Relaxed point defects in Fe5GeB2 (I4/mcm)

Each is one defect in a periodic cell, named by the atoms that it adds and removes. Nearby atoms may have rearranged, and its site needn't be the most stable one. Unless it was free, the lattice is the bulk crystal's, which may come from another functional.

One interstitial Ne atom (B20Fe50Ge10Ne, net moment 116.3 μB), relaxed in r2SCAN with the lattice free:
81
Lattice="8.4263 -2.8087 -5.2959 2.8088 8.4263 -5.2959 2.8088 8.4263 5.2959" pbc="T T T"
Ge 11.184 5.619 -7.954
Ne 8.428 5.614 -7.948
Fe 9.367 0.952 -6.73
Fe 10.316 3.726 -6.679
Fe 6.54 7.503 -6.679
Fe 10.287 9.351 -6.687
Fe 7.292 4.471 -6.479
Fe 9.565 6.758 -6.479
Fe 11.233 11.22 -5.354
B 9.095 -0.659 -5.32
B 7.774 0.659 -5.304
B 9.077 4.965 -5.304
B 7.779 6.263 -5.304
B 4.957 7.769 -5.297
B 6.275 9.09 -5.281
B 11.919 9.104 -5.287
B 9.082 10.569 -5.304
Fe 8.438 2.786 -5.241
B 6.229 3.405 -5.187
Fe 5.607 5.618 -5.247
B 10.627 7.824 -5.187
Fe 8.418 8.443 -5.241
Fe 12.38 12.904 -4.121
Fe 7.508 -0.924 -3.922
Fe 9.374 0.916 -3.892
Fe 4.659 3.731 -3.859
Fe 10.304 3.741 -3.855
Fe 3.739 6.564 -3.914
Fe 6.553 7.488 -3.855
Fe 4.664 9.362 -3.871
Fe 7.483 10.313 -3.892
Fe 9.348 12.153 -3.922
Fe 6.542 1.825 -3.849
Fe 7.514 4.701 -3.797
Fe 9.343 6.528 -3.797
Fe 10.315 9.404 -3.849
Ge 8.428 2.762 -2.651
Ge 5.576 5.614 -2.654
Ge 8.428 8.467 -2.651
Ge 5.619 11.232 -2.658
Ge 8.481 14.036 -2.658
Ge 5.615 -0.056 -2.647
Ge 2.811 2.806 -2.647
Ge 11.242 11.285 -2.647
Fe 6.555 3.739 -1.45
Fe 9.342 4.7 -1.508
Fe 7.515 6.529 -1.508
Fe 4.639 7.501 -1.456
Fe 10.302 7.49 -1.45
Fe 6.6 14.963 -1.456
Fe 1.892 0.942 -1.413
Fe 4.681 1.85 -1.434
Fe 3.73 4.669 -1.413
Fe 6.545 9.384 -1.446
Fe 3.742 10.302 -1.406
Fe 9.378 10.303 -1.391
Fe 7.497 12.162 -1.406
Fe 4.694 13.08 -1.446
Fe 5.6 5.605 -0.064
B 6.219 7.813 -0.118
Fe 8.432 8.435 -0.058
B 5.02 14.65 -0.118
Fe 2.811 2.806 -0.005
B 4.952 3.461 -0.024
B 2.155 4.947 0.015
B 7.779 4.965 -0.001
B 3.473 6.268 -0.001
B 9.077 6.263 -0.001
Fe 2.823 8.419 0.049
B 4.939 9.105 -0.018
B 7.746 10.551 0.009
Fe 5.62 11.232 -0.005
B 6.3 13.359 -0.018
Fe 7.285 6.751 1.175
Fe 3.766 4.676 1.425
Fe 4.691 7.473 1.382
Fe 6.55 9.354 1.397
Fe 3.772 10.306 1.437
Fe 4.689 13.109 1.397
Ge 2.854 8.423 2.642
Fe 2.831 8.433 5.232
